Relaxed structures from a DFT study of gaseous InMe(NMe2); name: (dimethylamido)(methyl)indium

They can include metastable forms and fragments. An ion may have rearranged or come apart. Learned potentials proposed many of the starting structures.

The neutral form of InMe(NMe2) (3 C, 9 H, 1 In and 1 N atoms, doublet), relaxed in ωB97X-D3(BJ):
14
pbc="F F F"
In -0.666 1.03 1.2
C -0.087 2.805 0.065
H -0.575 2.765 -0.921
H 1.005 2.793 -0.073
H -0.382 3.727 0.584
C -0.411 -2.047 0.837
N -0.153 -0.729 0.303
C 0.535 -0.765 -0.97
H 0.525 -2.62 1
H -0.932 -1.981 1.805
H -1.045 -2.653 0.157
H 0.719 0.254 -1.347
H -0.051 -1.304 -1.744
H 1.519 -1.274 -0.897

The cation of InMe(NMe2) (3 C, 9 H, 1 In and 1 N atoms, charge +1, singlet), relaxed in ωB97X-D3(BJ):
14
pbc="F F F"
In -0.087 1.106 0.134
C -0.25 3.157 0.391
H -0.826 3.578 -0.445
H 0.757 3.596 0.421
H -0.772 3.35 1.34
C -0.454 -1.767 0.872
N 0.067 -0.803 -0.099
C 0.707 -1.411 -1.268
H 0.361 -2.403 1.259
H -0.923 -1.261 1.73
H -1.213 -2.416 0.404
H 1.081 -0.645 -1.966
H -0.01 -2.046 -1.815
H 1.563 -2.034 -0.958

The anion of InMe(NMe2) (3 C, 9 H, 1 In and 1 N atoms, charge -1, singlet), relaxed in ωB97X-D3(BJ):
14
pbc="F F F"
In -0.823 1.044 1.511
C -0.06 2.618 0.038
H -0.543 2.514 -0.954
H 1.034 2.536 -0.115
H -0.274 3.637 0.412
C -0.39 -1.998 0.793
N -0.173 -0.654 0.343
C 0.5 -0.632 -0.923
H 0.559 -2.577 0.924
H -0.908 -1.998 1.769
H -1.014 -2.603 0.088
H 0.663 0.404 -1.261
H -0.072 -1.157 -1.73
H 1.501 -1.133 -0.894
